Relaxed surfaces of Sc12Ni6Ge (Im-3)

Miller indices refer to the conventional cell with roughly a = 8.9 Å. A slab's termination, or an adsorbate's site, needn't be the most stable one. Unless it was free, the lattice is the bulk crystal's, which may come from another functional.

A (100) slab (3 Ge, 18 Ni and 36 Sc atoms, net moment 1.2 μB), relaxed in r2SCAN:
57
Lattice="8.9424 0 0 0 8.9424 0 0 0 27.4723" pbc="T T F"
Ni 2.271 0.001 7.388
Sc 0.221 1.503 7.487
Sc 0.221 7.443 7.487
Sc 1.877 4.473 7.735
Sc 7.19 4.473 7.787
Ni 0.051 3.247 9.066
Ni 0.051 5.699 9.066
Sc 6.244 1.728 9.235
Sc 2.921 1.863 9.221
Sc 2.921 7.083 9.221
Sc 6.244 7.217 9.235
Ni 7.944 0.001 9.348
Ge 4.54 4.473 9.261
Ni 1.381 0.001 9.591
Ni 4.474 0.001 10.182
Sc 1.83 4.473 10.907
Sc 7.216 4.473 10.911
Sc 0.056 1.677 11.098
Sc 0.056 7.269 11.098
Sc 4.553 2.806 11.874
Sc 4.553 6.139 11.874
Sc 2.759 0.001 11.99
Sc 6.262 0.001 11.967
Ni 0.043 4.473 12.552
Ge 0.06 0.001 13.711
Ni 4.528 1.197 13.711
Sc 7.313 2.617 13.711
Sc 1.774 2.668 13.711
Ni 3.399 4.473 13.711
Ni 5.752 4.473 13.711
Sc 1.774 6.277 13.711
Sc 7.313 6.329 13.711
Ni 4.528 7.748 13.711
Ni 0.043 4.473 14.871
Sc 2.759 0.001 15.433
Sc 6.262 0.001 15.456
Sc 4.553 2.806 15.549
Sc 4.553 6.139 15.549
Sc 0.056 1.677 16.325
Sc 0.056 7.269 16.325
Sc 1.83 4.473 16.516
Sc 7.216 4.473 16.512
Ni 4.474 0.001 17.241
Ni 1.381 0.001 17.832
Ni 7.944 0.001 18.075
Sc 6.244 1.728 18.188
Sc 2.921 1.863 18.202
Ge 4.54 4.473 18.162
Sc 2.921 7.083 18.202
Sc 6.244 7.217 18.188
Ni 0.051 3.247 18.357
Ni 0.051 5.699 18.357
Sc 7.19 4.473 19.636
Sc 1.877 4.473 19.688
Sc 0.221 1.503 19.936
Sc 0.221 7.443 19.936
Ni 2.271 0.001 20.035

A (211) slab (3 Ge, 18 Ni and 36 Sc atoms, net moment 2.7 μB), relaxed in r2SCAN:
57
Lattice="7.7444 0 0 0 12.6465 0 0 0 26.5321" pbc="T T F"
Sc 5.103 7.352 7.612
Sc 0.023 5.476 7.982
Ni 6.931 8.758 8.417
Sc 1.848 8.151 8.475
Sc 3.09 5.197 8.813
Ni 0.861 3.219 9.004
Sc 5.836 3.05 9.33
Ni 5.73 5.532 9.26
Sc 2.803 1.685 9.474
Sc 4.62 9.943 9.804
Ge 5.181 0.15 9.918
Ni 4.237 7.474 9.913
Sc 7.68 10.888 9.864
Sc 7.068 7.566 10.403
Ni 1.752 9.318 10.485
Ni 3.291 3.904 10.755
Sc 0.547 4.471 10.934
Sc 7.591 1.221 11.126
Sc 2.44 6.991 11.498
Sc 2.716 11.97 11.455
Ni 1.887 2.264 11.841
Sc 5.172 5.195 11.762
Sc 4.577 1.975 12.146
Ni 3.361 9.567 12.106
Sc 5.732 11.484 12.456
Ni 0.607 11.83 12.638
Sc 0.581 9.407 12.825
Sc 5.169 8.305 13.014
Ge 0 6.323 13.266
Sc 2.575 4.341 13.518
Sc 7.164 3.239 13.707
Ni 7.138 0.816 13.894
Sc 2.012 1.163 14.076
Ni 4.383 3.08 14.426
Sc 3.168 10.672 14.386
Ni 5.857 10.383 14.691
Sc 2.572 7.451 14.77
Sc 5.305 5.655 15.034
Sc 5.028 0.677 15.077
Sc 0.154 11.426 15.406
Sc 7.197 8.176 15.598
Ni 4.453 8.742 15.777
Ni 5.993 3.328 16.047
Sc 0.676 5.081 16.129
Ni 3.507 5.173 16.619
Ge 2.564 12.496 16.614
Sc 0.065 1.759 16.669
Sc 3.124 2.703 16.728
Sc 4.942 10.962 17.058
Sc 1.908 9.597 17.202
Ni 2.014 7.115 17.272
Ni 6.884 9.427 17.529
Sc 4.654 7.45 17.719
Ni 0.813 3.888 18.115
Sc 5.896 4.496 18.057
Sc 7.721 7.171 18.55
Sc 2.641 5.295 18.92

A (110) slab (4 Ge, 24 Ni and 48 Sc atoms, net moment 1.4 μB), relaxed in r2SCAN:
76
Lattice="7.7444 0 0 -2.5815 14.6029 0 0 0 27.5465" pbc="T T F"
Ge 0.178 0.119 7.848
Sc 5.047 8.983 8.235
Sc 2.411 1.684 8.284
Ni 4.412 3.213 8.443
Ni -0.713 10.385 8.466
Sc 7.144 2.826 8.679
Sc 5.212 5.718 8.706
Sc -0.123 13.083 8.717
Sc 1.94 10.241 8.772
Sc 5.435 0.314 9.201
Sc 4.689 12.308 9.209
Sc 2.146 4.924 9.27
Sc 0.128 7.652 9.308
Ni -0.675 4.907 9.961
Ni 1.795 12.264 9.988
Ni 4.365 10.176 10.366
Ni 3.391 0.793 10.469
Ni 1.962 2.887 10.509
Sc 3.186 7.73 10.518
Ni 5.871 8.201 10.514
Sc 0.633 0.449 10.568
Sc 4.648 3.235 10.753
Sc -0.595 10.582 10.774
Ni 0.857 6.049 11.238
Ni 3.329 13.328 11.256
Sc -0.022 3.361 11.935
Sc 5.767 6.132 11.898
Sc 2.501 10.659 11.924
Sc 0.539 13.43 11.937
Sc 5.747 0.773 12.551
Sc 2.677 5.145 12.579
Sc 0.564 8.078 12.593
Sc 5.194 12.467 12.561
Ni 3.258 7.758 12.925
Ni 0.69 0.499 12.984
Sc 2.678 1.875 12.996
Sc 5.202 9.178 12.983
Ge 5.195 3.654 13.769
Ge -0.032 10.949 13.778
Sc -0.04 5.425 14.564
Ni 1.905 6.845 14.622
Sc 2.485 12.728 14.55
Ni 4.472 14.104 14.562
Sc -0.031 2.136 14.986
Sc 4.599 6.524 14.954
Sc 2.486 9.458 14.968
Sc -0.584 13.83 14.995
Sc 4.624 1.173 15.609
Sc 2.662 3.944 15.623
Sc -0.604 8.471 15.648
Sc 5.185 11.242 15.612
Ni 1.834 1.275 16.291
Ni 4.306 8.554 16.308
Sc 5.758 4.021 16.772
Sc 0.515 11.368 16.793
Ni -0.708 6.402 17.033
Sc 1.977 6.873 17.029
Ni 3.201 11.716 17.037
Sc 4.53 14.154 16.979
Ni 1.772 13.81 17.077
Ni 0.798 4.427 17.18
Ni 3.368 2.339 17.558
Ni 5.838 9.696 17.586
Sc 5.035 6.951 18.239
Sc 0.474 2.295 18.338
Sc 3.017 9.679 18.277
Sc -0.272 14.289 18.346
Sc 5.286 1.52 18.83
Sc 3.223 4.362 18.775
Sc -0.049 8.885 18.84
Sc -1.981 11.777 18.867
Ni 5.876 4.218 19.08
Ni 0.751 11.39 19.104
Sc 0.116 5.62 19.312
Sc 2.751 12.919 19.262
Ge 4.985 14.484 19.698

A (321) slab (5 Ge, 30 Ni and 60 Sc atoms, net moment 5.6 μB), relaxed in r2SCAN:
95
Lattice="7.7444 0 0 -2.5815 19.3178 0 0 0 26.0303" pbc="T T F"
Sc 2.627 18.126 7.552
Sc 2.579 0.838 7.713
Sc 3.12 4.174 7.945
Ni 5.635 4.244 8.016
Ni -0.437 6.854 8.022
Sc 2.013 7.436 8.069
Sc -0.797 9.452 8.077
Ni 3.415 15.71 8.151
Sc 2.413 10.693 8.311
Sc -2.073 17.628 8.309
Sc 5.344 14.101 8.433
Sc 7.117 1.414 8.542
Ni 4.491 2.161 8.512
Ge -0.032 12.4 8.541
Sc 0.683 15.385 8.455
Ni 4.174 9.012 8.566
Ni 0.687 17.785 8.903
Sc 5.028 6.602 9.002
Sc 0.097 4.642 9.084
Ni 1.726 0.011 9.881
Sc 5.256 11.379 9.941
Sc 2.443 13.338 9.99
Ni -1.805 16.081 10.07
Sc 4.534 0.363 10.311
Ni 5.846 8.864 10.308
Sc 3.158 16.556 10.296
Sc 2.018 2.418 10.444
Sc 5.076 3.677 10.527
Ge 2.572 5.544 10.62
Sc 0.053 7.451 10.638
Ni 7.042 2.265 10.764
Sc 3.132 8.614 10.847
Sc 0.518 10.736 10.823
Ni 4.502 14.269 10.873
Sc -0.571 13.835 11.043
Ni 3.156 11.023 11.074
Sc 0.091 17.051 11.345
Sc 5.03 18.976 11.378
Sc 0.099 4.508 12.248
Sc 5.085 6.4 12.316
Ni 1.937 12.452 12.541
Sc 5.734 9.643 12.645
Ni 0.635 1.894 12.687
Ni 0.672 9.179 12.711
Sc 4.578 12.757 12.826
Sc 2.048 14.869 12.905
Sc 5.146 16.011 12.873
Ge 2.581 17.938 13.015
Sc 5.696 1.689 13.125
Sc 2.598 0.547 13.157
Sc 3.166 3.801 13.205
Ni -0.672 7.379 13.319
Ni -0.635 14.664 13.343
Sc 2.01 6.915 13.385
Ni 5.807 4.106 13.489
Sc 2.659 10.158 13.714
Sc -0.099 12.05 13.782
Sc 0.133 16.9 14.652
Sc 5.071 18.825 14.685
Sc 0.571 2.723 14.987
Ni 4.588 5.535 14.956
Ni 3.242 2.289 15.157
Sc -0.518 5.823 15.207
Sc 4.612 7.945 15.184
Ni 0.703 14.293 15.266
Sc -0.053 9.107 15.393
Ge 5.172 11.014 15.41
Sc 2.669 12.882 15.503
Sc 5.726 14.14 15.586
Sc 4.587 0.002 15.734
Ni 1.899 7.694 15.722
Sc 3.21 16.195 15.719
Ni 1.805 0.478 15.96
Sc 5.302 3.22 16.041
Sc 2.488 5.179 16.089
Ni -1.726 16.548 16.149
Sc -0.097 11.916 16.946
Sc 2.717 9.956 17.028
Ni 4.476 18.091 17.127
Ge 0.032 4.158 17.489
Ni 3.571 7.546 17.464
Ni 3.254 14.397 17.518
Sc 0.628 15.145 17.488
Sc 7.062 1.173 17.575
Sc 2.4 2.457 17.597
Sc 5.331 5.866 17.719
Sc -0.508 18.248 17.722
Ni 4.329 0.848 17.879
Sc 0.797 7.107 17.953
Sc 5.731 9.123 17.961
Ni 0.437 9.704 18.008
Ni 2.109 12.314 18.014
Sc 4.625 12.384 18.085
Sc 5.165 15.72 18.317
Sc 2.536 17.75 18.478

A (110) slab (2 Ge, 12 Ni and 24 Sc atoms, net moment 1.6 μB), relaxed in r2SCAN with the first 14 atoms held:
38
Lattice="7.7444 0 0 -2.5815 7.3015 0 0 0 26.852" pbc="T T F"
Ni -0.684 5.959 11.449
Sc 0.081 3.368 11.895
Sc 2.014 6.102 11.895
Sc 2.014 0.798 12.589
Sc 5.082 5.136 12.589
Ni 7.061 0.483 12.936
Sc 5.082 1.883 13.079
Ge 2.581 3.651 13.773
Sc 0.081 5.419 14.468
Ni -1.898 6.818 14.611
Sc 0.081 2.165 14.957
Sc 3.149 6.503 14.957
Sc 3.149 1.199 15.652
Sc 5.082 3.933 15.652
Ge 7.613 0.093 7.881
Sc 5.364 1.683 8.309
Ni 3.309 3.136 8.468
Sc 0.654 2.803 8.68
Sc 2.739 5.75 8.68
Sc 2.37 0.271 9.267
Sc 5.698 4.976 9.267
Ni 0.757 4.941 9.907
Ni 4.397 0.832 10.525
Ni 5.844 2.879 10.525
Sc 7.123 0.44 10.563
Sc 3.162 3.24 10.762
Ni 5.998 1.235 16.293
Sc 2.01 4.055 16.814
Ni -0.707 4.47 17.042
Ni 0.713 6.478 17.042
Sc -1.999 6.89 17.017
Ni 4.447 2.332 17.584
Sc -0.472 2.412 18.258
Sc 2.731 6.942 18.258
Sc 2.568 1.559 18.819
Sc 4.549 4.361 18.819
Ni 1.858 4.162 19.144
Sc -0.139 5.575 19.285

A (111) slab (4 Ge, 24 Ni and 48 Sc atoms, net moment 6.8 μB), relaxed in r2SCAN:
76
Lattice="12.6465 0 0 6.3232 10.9522 0 0 0 24.0116" pbc="T T F"
Ni 7.308 0.8 7.735
Ni 3.362 4.223 7.735
Ni 8.3 5.929 7.735
Sc 9.714 0.415 7.779
Sc 1.826 2.332 7.779
Sc 7.43 8.205 7.779
Sc 13.436 5.592 7.97
Sc 10.772 7.473 7.97
Sc 13.732 8.839 7.97
Sc 5.057 2.191 8.162
Sc 8.22 3.284 8.162
Sc 5.692 5.477 8.162
Ge 0 0 8.345
Sc 11.467 2.852 8.849
Ni 10.172 4.998 8.771
Ni 15.878 6.31 8.771
Sc 17.09 8.505 8.849
Sc 9.383 10.548 8.849
Ni 11.889 10.596 8.771
Ni 13.552 4.064 9.793
Ni 9.39 8.136 9.793
Ni 14.997 9.704 9.793
Sc 7.484 0.859 10.219
Sc 3.325 4.041 10.219
Sc 8.16 6.052 10.219
Sc 10.768 0.264 10.691
Sc 1.168 1.495 10.691
Sc 11.488 5.773 10.679
Sc 14.549 7.062 10.679
Sc 11.902 9.069 10.679
Sc 7.034 9.193 10.691
Ge 6.323 3.651 10.783
Sc 4.457 1.19 11.35
Sc 9.387 3.265 11.35
Sc 5.125 6.497 11.35
Ni 11.844 3.236 11.374
Ni 16.569 8.639 11.374
Ni 9.527 10.029 11.374
Ni 9.442 0.923 12.637
Ni 2.401 2.313 12.637
Ni 7.126 7.716 12.637
Sc 13.845 4.455 12.662
Sc 9.583 7.687 12.662
Sc 14.512 9.762 12.662
Ge 12.646 7.301 13.229
Sc 11.936 1.759 13.32
Sc 7.067 1.883 13.333
Sc 4.421 3.89 13.333
Sc 7.482 5.179 13.333
Sc 17.802 9.457 13.32
Sc 8.202 10.688 13.32
Sc 10.81 4.9 13.793
Sc 15.645 6.911 13.793
Sc 11.485 10.093 13.793
Ni 3.972 1.248 14.218
Ni 9.58 2.816 14.218
Ni 5.418 6.888 14.218
Ni 7.081 0.356 15.241
Sc 9.587 0.405 15.163
Sc 1.88 2.447 15.163
Ni 3.091 4.642 15.241
Ni 8.798 5.954 15.241
Sc 7.503 8.1 15.163
Ge 0 0 15.666
Sc 13.278 5.475 15.85
Sc 10.749 7.668 15.85
Sc 13.913 8.761 15.85
Sc 5.238 2.113 16.042
Sc 8.198 3.48 16.042
Sc 5.534 5.36 16.042
Sc 11.54 2.747 16.233
Sc 17.144 8.62 16.233
Sc 9.256 10.537 16.233
Ni 10.67 5.023 16.276
Ni 15.608 6.729 16.276
Ni 11.661 10.152 16.276

A (312) slab (5 Ge, 30 Ni and 60 Sc atoms, net moment 1.8 μB), relaxed in r2SCAN with the first 46 atoms held:
95
Lattice="7.7444 0 0 2.5815 19.3178 0 0 0 29.1599" pbc="T T F"
Ni 0.684 1.156 11.874
Ni 5.847 18.121 11.944
Sc 7.177 5.348 11.967
Sc 2.5 9.722 12.23
Sc 7.826 13.735 12.15
Ni 4.479 5.337 12.436
Sc 3.149 18.109 12.413
Ni 7.061 2.983 12.506
Sc 2.014 3.383 12.75
Ni 4.479 10.998 12.823
Sc 7.826 16.969 12.753
Sc 5.244 7.931 12.862
Sc 7.177 10.587 13.047
Ge 2.581 15.178 13.385
Sc 3.149 0.452 13.723
Ni 5.847 0.041 13.947
Sc 5.082 3.108 13.908
Sc 8.311 7.656 14.02
Sc 5.082 13.387 14.017
Ni 5.847 5.702 14.334
Ni 3.265 8.055 14.263
Sc 2.014 12.247 14.357
Sc 7.826 1.317 14.54
Sc 5.082 16.621 14.62
Sc 3.149 5.691 14.803
Ni 7.061 12.236 14.826
Ni 1.898 9.883 14.896
Sc 7.826 4.551 15.143
Sc 4.596 10.282 15.14
Ni 7.061 17.897 15.213
Sc 7.826 14.83 15.252
Sc 9.759 17.486 15.437
Ge 2.581 2.76 15.775
Sc 5.73 7.351 16.113
Ni 8.428 6.94 16.337
Sc 7.663 10.007 16.298
Sc 5.082 0.969 16.407
Sc 3.149 14.555 16.41
Ni 8.428 12.601 16.724
Ni 5.847 14.955 16.653
Sc 4.596 19.146 16.747
Sc 2.663 8.216 16.93
Sc 5.082 4.203 17.01
Sc 5.73 12.59 17.192
Ni 9.642 19.135 17.216
Ni 4.479 16.782 17.286
Sc 7.676 15.007 7.656
Ni 9.548 16.48 8.129
Sc 2.644 13.332 8.286
Sc 4.482 16.013 8.404
Sc 5.678 13.114 9.224
Sc 2.544 18.779 9.305
Ni 8.382 13.494 9.594
Sc 7.221 17.804 9.584
Ni 3.423 11.266 9.683
Ni 6.877 15.439 9.935
Sc 7.653 2.705 9.967
Sc 8.451 11.09 10.095
Ni 4.459 17.6 10.165
Sc 9.698 15.746 10.347
Sc 2.664 1.041 10.494
Ni 1.907 4.02 10.523
Sc 5.376 9.923 10.528
Sc 4.525 3.692 10.727
Ge 7.764 8.376 11.274
Ni 5.939 12.326 11.423
Sc 3.162 12.844 11.381
Sc 2.434 6.503 11.549
Sc 5.051 15.469 11.549
Sc 5.726 0.746 11.658
Sc 7.187 17.192 17.486
Sc 7.842 2.45 17.623
Sc 2.725 11.431 17.617
Ni 6.965 5.62 17.734
Sc 1.995 5.086 17.784
Ge 5.146 9.554 17.888
Sc 8.428 14.313 18.521
Sc 7.534 8.005 18.634
Ni 3.348 13.85 18.589
Sc 2.426 16.908 18.707
Sc 3.212 2.169 18.779
Ni 0.759 0.31 18.977
Sc 4.455 6.817 19.066
Ni 6.023 2.464 19.245
Sc 5.376 15.279 19.174
Ni 1.73 6.64 19.5
Sc 5.719 0.031 19.632
Ni 4.5 4.406 19.57
Sc 7.209 4.798 19.921
Sc 5.342 18.47 19.881
Ge 7.639 16.618 20.124
Sc 0.66 1.895 20.747
Sc 2.504 4.535 20.888
Ni 3.271 1.607 21.036
Sc 5.248 2.907 21.52

A (411) slab (5 Ge, 30 Ni and 60 Sc atoms, net moment 4.3 μB), relaxed in r2SCAN with the first 45 atoms held:
95
Lattice="12.6465 0 0 -6.3232 13.4136 0 0 0 27.5424" pbc="T T F"
Ni 9.485 0.395 11.601
Sc 4.445 1.768 11.567
Sc 1.184 2.47 11.665
Sc 5.139 4.982 11.661
Ni -3.162 7.057 11.726
Ge 6.323 10.433 11.663
Sc 1.878 5.684 11.76
Sc 3.261 11.088 11.895
Ni 0.837 11.222 11.943
Ni -2.324 12.624 12.438
Sc -1.184 4.702 12.455
Sc 4.445 8.104 12.616
Sc 5.629 13.32 12.684
Sc 7.018 0.094 12.751
Sc 8.202 5.31 12.819
Ni 2.324 0.789 12.996
Sc 1.184 8.712 12.98
Ni -0.837 2.191 13.492
Sc 9.385 2.326 13.54
Ni 3.162 6.356 13.709
Sc -1.878 7.73 13.675
Ge 6.323 2.981 13.771
Sc 7.507 8.431 13.773
Sc -1.184 10.944 13.769
Ni 3.162 13.019 13.834
Sc -4.445 11.646 13.868
Sc 3.261 3.636 14.003
Ni 0.837 3.77 14.05
Ni -2.324 5.172 14.546
Sc 5.139 10.663 14.562
Sc 4.445 0.652 14.723
Sc 5.629 5.868 14.792
Sc 0.695 6.056 14.858
Sc 1.878 11.271 14.927
Sc 1.184 1.26 15.088
Ni 8.648 6.751 15.104
Ni 5.486 8.153 15.6
Sc 3.062 8.288 15.647
Sc 10.768 0.278 15.782
Ni -3.162 12.318 15.816
Sc 7.507 0.979 15.881
Sc -1.184 3.492 15.877
Ni 3.162 5.567 15.941
Ge 0 8.942 15.879
Sc 8.202 4.194 15.976
Sc 7.564 3.986 7.771
Sc 5.238 5.996 8.423
Sc 5.704 1.37 8.609
Sc 1.856 6.683 8.836
Ni 8.648 2.189 8.888
Sc 3.039 3.679 9.345
Ni 5.556 3.625 9.371
Ni 8.935 7.141 9.381
Sc 4.333 9.244 9.607
Sc 0.957 10 9.624
Ni 3.305 0.967 9.683
Sc 1.938 13.109 9.694
Ge 0.117 4.607 9.81
Sc 9.876 4.939 9.821
Ni 7.36 5.33 9.809
Ni 4.052 6.807 10.252
Sc 10.864 2.045 10.44
Sc -1.186 12.211 10.398
Sc -0.795 7.364 10.579
Sc 6.948 7.594 10.781
Ni 2.267 8.383 10.765
Sc -4.52 12.754 10.832
Sc 7.564 2.741 10.876
Sc -3.27 9.657 11.376
Ni -0.859 9.604 11.567
Ni 7.182 9.772 15.975
Sc -3.054 9.718 16.166
Sc 5.083 3.22 16.666
Sc -1.803 6.621 16.71
Ni 4.057 10.992 16.777
Sc -0.625 11.781 16.762
Sc -5.529 12.012 16.963
Sc 1.782 3.916 17.102
Sc 7.509 7.164 17.144
Ni 2.271 12.568 17.29
Ni 5.286 0.631 17.734
Sc 2.771 1.023 17.722
Ge -0.117 1.355 17.733
Sc 4.385 6.267 17.848
Ni 9.341 4.994 17.859
Sc 5.366 9.375 17.919
Sc 1.99 10.131 17.936
Ni 7.091 2.336 18.171
Sc 9.607 2.282 18.198
Ni -2.612 12.235 18.162
Ni 3.999 3.772 18.655
Sc 4.468 12.692 18.707
Sc 6.942 4.591 18.933
Sc 1.085 13.38 19.12
Sc 5.082 1.975 19.771

A (100) slab (3 Ge, 18 Ni and 36 Sc atoms, net moment 6 μB), relaxed in r2SCAN:
57
Lattice="8.9424 0 0 0 8.9424 0 0 0 30.4167" pbc="T T F"
Ni 0 4.471 8.102
Sc 0 1.758 8.902
Sc 0 7.184 8.902
Sc 2.034 4.471 9.304
Sc 6.909 4.471 9.304
Ni 0 3.276 10.627
Ni 0 5.666 10.627
Ni 1.126 0 10.732
Ni 7.816 0 10.732
Sc 2.798 1.761 10.768
Sc 6.145 1.761 10.768
Sc 2.798 7.181 10.768
Sc 6.145 7.181 10.768
Ge 4.471 4.471 10.869
Ni 4.471 0 11.744
Sc 1.804 4.471 12.44
Sc 7.139 4.471 12.44
Sc 0 1.711 12.541
Sc 0 7.232 12.541
Sc 4.471 2.796 13.385
Sc 4.471 6.146 13.385
Sc 2.703 0 13.501
Sc 6.239 0 13.501
Ni 0 4.471 14.05
Ge 0 0 15.208
Ni 4.471 1.191 15.208
Sc 1.688 2.631 15.208
Sc 7.254 2.631 15.208
Ni 3.288 4.471 15.208
Ni 5.654 4.471 15.208
Sc 1.688 6.311 15.208
Sc 7.254 6.311 15.208
Ni 4.471 7.752 15.208
Ni 0 4.471 16.367
Sc 2.703 0 16.916
Sc 6.239 0 16.916
Sc 4.471 2.796 17.032
Sc 4.471 6.146 17.032
Sc 0 1.711 17.876
Sc 0 7.232 17.876
Sc 1.804 4.471 17.977
Sc 7.139 4.471 17.977
Ni 4.471 0 18.672
Ge 4.471 4.471 19.548
Sc 2.798 1.761 19.649
Sc 6.145 1.761 19.649
Sc 2.798 7.181 19.649
Sc 6.145 7.181 19.649
Ni 1.126 0 19.685
Ni 7.816 0 19.685
Ni 0 3.276 19.79
Ni 0 5.666 19.79
Sc 2.034 4.471 21.112
Sc 6.909 4.471 21.112
Sc 0 1.758 21.514
Sc 0 7.184 21.514
Ni 0 4.471 22.314

A (312) slab (5 Ge, 30 Ni and 60 Sc atoms, net moment 5.4 μB), relaxed in r2SCAN with the first 33 atoms held:
95
Lattice="7.7444 0 0 2.5815 19.3178 0 0 0 26.512" pbc="T T F"
Ni 7.061 3.957 11.281
Sc 5.73 16.73 11.258
Ni 1.898 1.603 11.351
Sc 4.596 2.003 11.595
Sc 2.663 15.589 11.598
Sc 7.826 6.551 11.707
Ni 7.061 9.618 11.668
Sc 2.014 9.207 11.892
Ge 5.163 13.798 12.23
Sc 8.311 18.39 12.568
Sc 7.663 1.728 12.753
Ni 3.265 17.979 12.792
Sc 3.149 6.276 12.865
Sc 7.663 12.007 12.862
Ni 5.847 6.676 13.108
Ni 0.684 4.322 13.179
Sc 4.596 10.867 13.202
Sc 5.244 19.255 13.385
Sc 7.663 15.242 13.465
Sc 5.73 4.311 13.647
Ni 4.479 8.503 13.741
Ni 1.898 10.856 13.671
Sc 2.663 3.171 13.988
Sc 7.177 8.902 13.985
Sc 2.663 13.451 14.097
Ni 9.642 16.517 14.058
Sc 4.596 16.106 14.282
Ge 5.163 1.38 14.62
Sc 8.311 5.971 14.958
Sc 2.5 8.627 15.143
Ni 3.265 5.56 15.182
Sc 5.73 13.175 15.255
Sc 10.244 18.907 15.252
Ge 2.662 19.151 7.861
Sc 3.131 4.655 8.002
Ni 5.569 4.617 8.101
Sc 5.147 7.244 8.07
Sc 8.569 12.202 8.156
Sc 4.964 17.599 8.247
Sc 9.566 16.421 8.421
Ni 5.517 9.7 8.535
Ni 3.676 12.152 8.593
Sc 2.316 1.419 8.781
Sc 7.734 5.47 8.79
Sc 3.087 9.832 9.04
Ni 6.831 16.189 9.014
Sc 4.799 14.444 9.099
Ni 2.266 14.06 9.174
Sc 7.913 18.952 9.241
Ni 4.309 2.916 9.297
Sc 7.751 8.739 9.3
Sc 7.043 2.325 9.387
Ge 2.535 6.906 9.831
Ni 8.463 11.029 10.214
Sc 5.759 11.499 10.207
Sc 7.751 14.218 10.405
Sc 5.07 5.125 10.532
Sc 3.108 18.732 10.52
Ni 5.847 19.074 10.528
Ni 8.406 16.778 10.744
Sc 1.998 3.964 10.816
Sc 2.683 12.348 11
Sc 5.082 8.37 11.065
Ni 8.425 13.611 15.479
Ni 3.266 11.209 15.606
Sc 7.139 17.831 15.576
Sc 7.674 2.844 15.721
Sc 5.283 6.785 15.791
Sc 8.325 11.221 16.016
Ni 4.473 17.76 16.235
Sc 5.266 10.027 16.334
Ni 7.102 15.494 16.3
Sc 9.808 15.853 16.384
Sc 2.518 1.114 16.488
Sc 4.616 3.702 16.475
Ni 1.918 4.01 16.757
Ge 7.794 8.235 17.02
Sc 3.275 12.805 17.384
Sc 2.571 6.415 17.513
Sc 5.636 0.848 17.624
Ni 5.969 12.218 17.59
Sc 5.048 15.676 17.562
Sc 7.313 5.004 17.904
Ni 6.056 18.488 17.888
Ni 0.366 2.016 17.96
Sc 7.874 13.737 17.987
Sc 2.602 9.689 18.075
Ni 4.71 5.339 18.315
Sc 3.298 18.692 18.342
Ni 5.866 3.158 18.532
Sc 7.888 17.125 18.533
Sc 5.213 7.826 18.77
Ni 4.771 10.477 18.796
Sc 7.199 10.475 18.841
Sc 2.726 3.095 18.852

A (310) slab (4 Ge, 24 Ni and 48 Sc atoms, net moment 7.5 μB), relaxed in r2SCAN with the first 31 atoms held:
76
Lattice="8.9424 0 0 -4.4712 14.1392 0 0 0 25.9208" pbc="T T F"
Sc 4.471 5.877 10.944
Sc 1.815 1.24 11.162
Sc 7.127 1.24 11.162
Sc 0 10.474 11.292
Sc -1.674 7.644 11.384
Sc 1.674 7.644 11.384
Ge 4.471 2.828 11.692
Sc -2.797 12.151 12
Sc 2.797 12.151 12
Sc 4.471 9.321 12.091
Sc 1.815 4.416 12.221
Sc 7.127 4.416 12.221
Sc 0 13.918 12.44
Ni 0 5.946 12.731
Ni 0 2.453 12.815
Ni 3.287 7.07 13.106
Ni 5.655 7.07 13.106
Ni 0 11.686 13.396
Ni 0 8.193 13.48
Sc 0 0.222 13.771
Sc -1.815 9.723 13.99
Sc 1.815 9.723 13.99
Sc 4.471 4.818 14.12
Sc 2.797 1.988 14.212
Sc 6.145 1.988 14.212
Ge 4.471 11.311 14.52
Sc -1.674 6.496 14.827
Sc 1.674 6.496 14.827
Sc 0 3.665 14.919
Sc -1.815 12.9 15.049
Sc 1.815 12.9 15.049
Ni -1.201 4.666 7.553
Ni 1.201 4.666 7.553
Ni 4.471 8.876 7.797
Ni 4.471 5.219 8.182
Sc 2.616 6.912 8.32
Sc 6.327 6.912 8.32
Sc 0 11.374 8.309
Sc 0 2.263 8.4
Sc -2.928 13.394 8.581
Sc 2.928 13.394 8.581
Ge 0 8.541 9.055
Sc 2.725 3.724 9.223
Sc 6.217 3.724 9.223
Sc 4.471 0.7 9.311
Sc -2.71 10.042 9.424
Sc 2.71 10.042 9.424
Sc 0 5.468 9.619
Ni 4.471 8.077 9.941
Ni 4.471 11.593 10.08
Ni -1.235 12.655 10.085
Ni 1.235 12.655 10.085
Ni 0 3.177 10.58
Ni 4.471 13.896 10.579
Sc 4.471 8.199 15.327
Ni 0 10.885 15.722
Ni 4.471 0.226 15.75
Ni 1.216 1.48 16.111
Ni 7.727 1.48 16.111
Ni 4.471 2.581 16.128
Ni 4.471 5.967 16.295
Sc 0 8.617 16.539
Sc 2.651 4.064 16.737
Sc 6.292 4.064 16.737
Sc 4.471 13.405 16.913
Sc -2.783 10.435 16.96
Sc 2.783 10.435 16.96
Ge 0 5.644 17.162
Sc 0 12.229 17.649
Sc 2.903 0.88 17.664
Sc 6.04 0.88 17.664
Sc 0 2.798 17.935
Sc 2.75 6.951 17.944
Sc 6.192 6.951 17.944
Ni 4.471 8.785 17.868
Ni 4.471 4.84 18.387
